Relaxed structures: Cm InGa3N4(010) [wurtzite (11-20)] on Cmc21 Bi2GeO5(100)

1 cell of InGa3N4(010) on 2 of Bi2GeO5(100), with [001] along [010]; the film is strained by +0.4% and −3.4% in the plane and +1.4% along its normal. The learned potential PET-MAD placed the film on the substrate, for up to three pairs of terminations. DFT then relaxed up to 6 Å on each side of the interface, with the rest of the substrate held and the rest of the film rigid, and the same atoms of each slab alone.

The interface (24 Bi, 42 Ga, 12 Ge, 14 In, 56 N and 60 O atoms), relaxed in r2SCAN+rVV10:
208
Lattice="0 5.4836 0 -10.712 0 0 0 0 60.48" pbc="T T F"
O -6.224 0.635 7.384
O -0.868 0.635 7.384
O -8.902 4.865 7.381
O -3.546 4.865 7.381
Bi -8.064 1.027 8.275
Bi -2.708 1.027 8.275
Bi -5.386 4.469 8.27
Bi -0.03 4.469 8.27
O -9.979 0.476 9.762
O -4.623 0.476 9.762
O -7.3 5.013 9.76
O -1.944 5.013 9.76
O -6.765 2.351 10.595
O -1.409 2.351 10.595
O -9.443 3.139 10.592
O -4.087 3.139 10.592
Ge -10.486 1.696 10.881
Ge -5.13 1.696 10.881
Ge -7.808 3.795 10.88
Ge -2.452 3.795 10.88
O -10.35 1.156 12.529
O -4.994 1.156 12.529
O -7.672 4.335 12.526
O -2.316 4.335 12.526
Bi -8.017 1.226 13.527
Bi -2.661 1.226 13.527
Bi -10.695 4.258 13.527
Bi -5.339 4.258 13.527
O -6.573 0.052 14.797
O -1.217 0.052 14.797
O -9.251 2.69 14.826
O -3.895 2.69 14.826
O -6.573 2.794 14.826
O -1.217 2.794 14.826
O -9.251 5.431 14.797
O -3.895 5.431 14.797
Bi -10.695 1.516 16.096
Bi -5.339 1.516 16.096
Bi -8.017 3.968 16.096
Bi -2.661 3.968 16.096
O -7.582 1.806 17.209
O -2.226 1.806 17.209
O -10.26 3.678 17.209
O -4.904 3.678 17.209
O -9.58 0.492 18.729
O -4.224 0.492 18.729
Ge -7.868 1.027 18.729
Ge -2.512 1.027 18.729
Ge -10.546 4.457 18.729
Ge -5.19 4.457 18.729
O -6.902 4.992 18.729
O -1.546 4.992 18.729
O -7.582 1.806 20.249
O -2.226 1.806 20.249
O -10.26 3.678 20.249
O -4.904 3.678 20.249
Bi -10.695 1.516 21.362
Bi -5.339 1.516 21.362
Bi -8.017 3.968 21.362
Bi -2.661 3.968 21.362
O -9.251 2.69 22.632
O -3.895 2.69 22.632
O -6.573 2.794 22.632
O -1.217 2.794 22.632
O -6.573 0.052 22.662
O -1.217 0.052 22.662
O -9.251 5.431 22.662
O -3.895 5.431 22.662
Bi -8.017 1.226 23.932
Bi -2.661 1.226 23.932
Bi -10.695 4.258 23.932
Bi -5.339 4.258 23.932
O -4.974 1.125 24.936
O -7.704 4.384 24.888
O -2.344 4.36 24.916
O -10.335 1.075 24.991
Ge -7.834 3.819 26.524
Ge -10.505 1.711 26.597
Ge -5.145 1.726 26.556
Ge -2.461 3.818 26.563
O -6.797 2.366 26.74
O -1.444 2.349 26.806
O -9.48 3.184 26.796
O -4.108 3.177 26.84
O -7.365 4.976 27.708
O -1.917 4.991 27.707
O -4.74 0.598 27.798
O -10.048 0.658 27.896
Bi -2.901 1.082 29.138
Bi -8.205 1.19 29.186
Bi -5.665 4.332 29.256
Bi -0.133 4.356 29.293
O -3.588 4.665 29.784
O -8.812 4.753 30.047
O -6.237 0.698 30.138
O -0.923 0.666 30.133
N -9.023 1.901 31.211
N -3.606 1.678 31.388
In -2.854 3.646 31.427
N -0.754 3.569 31.446
Ga -0.212 1.736 31.531
N -6.285 3.518 31.481
Ga -8.232 3.632 31.497
Ga -5.512 1.731 31.566
In -8.248 0.914 32.944
Ga -2.919 0.87 33.04
N -6.144 0.849 33.148
N -0.904 0.833 33.119
N -8.939 4.41 33.098
Ga -5.623 4.478 33.083
Ga -0.174 4.481 33.081
N -3.699 4.61 33.051
N -3.571 1.649 34.714
Ga -5.523 1.75 34.748
Ga -0.249 1.75 34.745
N -9.034 1.831 34.668
Ga -8.267 3.585 34.73
N -6.269 3.581 34.737
In -2.879 3.636 34.713
N -0.76 3.619 34.734
Ga -2.917 0.846 36.371
N -0.918 0.847 36.372
In -8.235 0.886 36.371
N -6.114 0.887 36.372
N -8.926 4.385 36.371
Ga -5.625 4.489 36.371
Ga -0.163 4.495 36.371
N -3.7 4.586 36.371
N -3.57 1.643 38.025
Ga -0.269 1.747 38.026
N -9.056 1.845 38.026
Ga -5.519 1.753 38.026
Ga -8.273 3.588 38.026
N -6.274 3.589 38.026
In -2.879 3.628 38.026
N -0.758 3.629 38.026
Ga -2.917 0.846 39.68
N -0.918 0.847 39.681
In -8.235 0.886 39.68
N -6.114 0.887 39.681
N -8.926 4.385 39.68
Ga -5.625 4.489 39.68
Ga -0.163 4.495 39.68
N -3.7 4.586 39.68
N -3.57 1.643 41.334
Ga -0.269 1.747 41.335
N -9.056 1.845 41.335
Ga -5.519 1.753 41.335
Ga -8.273 3.588 41.334
N -6.274 3.589 41.335
In -2.879 3.628 41.334
N -0.758 3.629 41.335
Ga -2.917 0.846 42.989
N -0.918 0.847 42.989
In -8.235 0.886 42.989
N -6.114 0.887 42.989
N -8.926 4.385 42.989
Ga -5.625 4.489 42.989
Ga -0.163 4.495 42.989
N -3.7 4.586 42.989
N -3.57 1.643 44.643
Ga -0.269 1.747 44.644
N -9.056 1.845 44.643
Ga -5.519 1.753 44.644
Ga -8.273 3.588 44.643
N -6.274 3.589 44.644
In -2.879 3.628 44.643
N -0.758 3.629 44.644
Ga -2.917 0.846 46.298
N -0.918 0.847 46.298
In -8.235 0.886 46.298
N -6.114 0.887 46.298
N -8.926 4.385 46.298
Ga -5.625 4.489 46.298
Ga -0.163 4.495 46.298
N -3.7 4.586 46.298
N -3.57 1.643 47.952
Ga -0.269 1.747 47.952
N -9.056 1.845 47.952
Ga -5.519 1.753 47.953
Ga -8.273 3.588 47.952
N -6.274 3.589 47.953
In -2.879 3.628 47.952
N -0.758 3.629 47.953
Ga -2.915 0.824 49.586
In -8.249 0.898 49.635
N -6.124 0.902 49.589
N -0.912 0.851 49.573
N -8.927 4.381 49.614
Ga -5.611 4.514 49.568
Ga -0.167 4.507 49.559
N -3.682 4.552 49.652
N -3.614 1.618 51.241
Ga -0.263 1.764 51.234
N -6.277 3.628 51.245
N -0.79 3.604 51.182
Ga -5.565 1.791 51.261
Ga -8.288 3.608 51.315
N -9.044 1.848 51.35
In -2.899 3.573 51.377
Ga -5.453 4.717 52.638
Ga -0.082 4.675 52.595
Ga -2.817 0.628 52.678
N -0.98 0.815 52.754
N -6.136 0.943 52.883
N -9.01 4.379 52.945
In -8.168 0.791 52.952
N -3.676 4.522 53.099

The strained slab of Cm InGa3N4(010) [wurtzite (11-20)] alone (42 Ga, 14 In and 56 N atoms), relaxed in r2SCAN+rVV10:
112
Lattice="0 5.4836 0 -10.712 0 0 0 0 35.84" pbc="T T F"
N -9.034 1.79 6.978
In -2.817 3.557 7.103
N -3.646 1.657 7.151
N -0.782 3.684 7.212
N -6.332 3.557 7.33
Ga -8.173 3.378 7.399
Ga -5.43 1.938 7.495
Ga -0.096 1.98 7.451
In -8.258 0.835 8.7
N -3.685 4.598 8.721
Ga -2.928 0.875 8.771
N -0.921 0.887 8.844
N -8.975 4.364 8.842
Ga -5.613 4.512 8.845
Ga -0.214 4.536 8.827
N -6.152 0.864 8.901
N -9.04 1.813 10.428
In -2.896 3.647 10.439
N -3.575 1.645 10.473
Ga -5.526 1.766 10.523
Ga -0.256 1.777 10.515
Ga -8.275 3.569 10.494
N -6.269 3.596 10.511
N -0.774 3.647 10.502
Ga -2.92 0.85 12.13
In -8.238 0.89 12.13
N -6.117 0.891 12.13
N -0.921 0.851 12.13
N -8.929 4.389 12.13
Ga -5.628 4.493 12.13
Ga -0.166 4.498 12.13
N -3.703 4.59 12.13
N -3.573 1.647 13.784
N -9.059 1.849 13.784
Ga -5.522 1.757 13.785
Ga -0.272 1.751 13.784
Ga -8.276 3.592 13.784
N -6.277 3.592 13.785
In -2.882 3.631 13.784
N -0.761 3.633 13.785
Ga -2.92 0.85 15.439
In -8.238 0.89 15.439
N -6.117 0.891 15.439
N -0.921 0.851 15.439
N -8.929 4.389 15.438
Ga -5.628 4.493 15.439
Ga -0.166 4.498 15.439
N -3.703 4.59 15.439
N -3.573 1.647 17.093
N -9.059 1.849 17.093
Ga -5.522 1.757 17.093
Ga -0.272 1.751 17.093
Ga -8.276 3.592 17.093
N -6.277 3.592 17.094
In -2.882 3.631 17.093
N -0.761 3.633 17.094
Ga -2.92 0.85 18.748
In -8.238 0.89 18.748
N -6.117 0.891 18.748
N -0.921 0.851 18.748
N -8.929 4.389 18.747
Ga -5.628 4.493 18.748
Ga -0.166 4.498 18.748
N -3.703 4.59 18.748
N -3.573 1.647 20.402
N -9.059 1.849 20.402
Ga -5.522 1.757 20.402
Ga -0.272 1.751 20.402
Ga -8.276 3.592 20.402
N -6.277 3.592 20.403
In -2.882 3.631 20.402
N -0.761 3.633 20.403
Ga -2.92 0.85 22.056
In -8.238 0.89 22.056
N -6.117 0.891 22.057
N -0.921 0.851 22.057
N -8.929 4.389 22.056
Ga -5.628 4.493 22.057
Ga -0.166 4.498 22.057
N -3.703 4.59 22.056
N -3.573 1.647 23.711
N -9.059 1.849 23.711
Ga -5.522 1.757 23.711
Ga -0.272 1.751 23.711
Ga -8.276 3.592 23.711
N -6.277 3.592 23.711
In -2.882 3.631 23.711
N -0.761 3.633 23.712
Ga -2.918 0.828 25.345
N -6.127 0.906 25.347
N -0.915 0.855 25.332
Ga -5.614 4.518 25.326
Ga -0.17 4.511 25.318
In -8.252 0.902 25.393
N -8.93 4.385 25.372
N -3.685 4.556 25.411
N -0.793 3.608 26.941
N -3.617 1.622 26.999
Ga -5.568 1.795 27.019
Ga -0.266 1.768 26.993
N -6.28 3.632 27.004
N -9.047 1.852 27.109
Ga -8.291 3.612 27.073
In -2.902 3.577 27.136
Ga -2.821 0.632 28.437
Ga -5.456 4.721 28.396
Ga -0.085 4.679 28.354
N -0.984 0.819 28.512
N -6.139 0.947 28.642
In -8.172 0.795 28.71
N -9.013 4.383 28.703
N -3.679 4.526 28.858
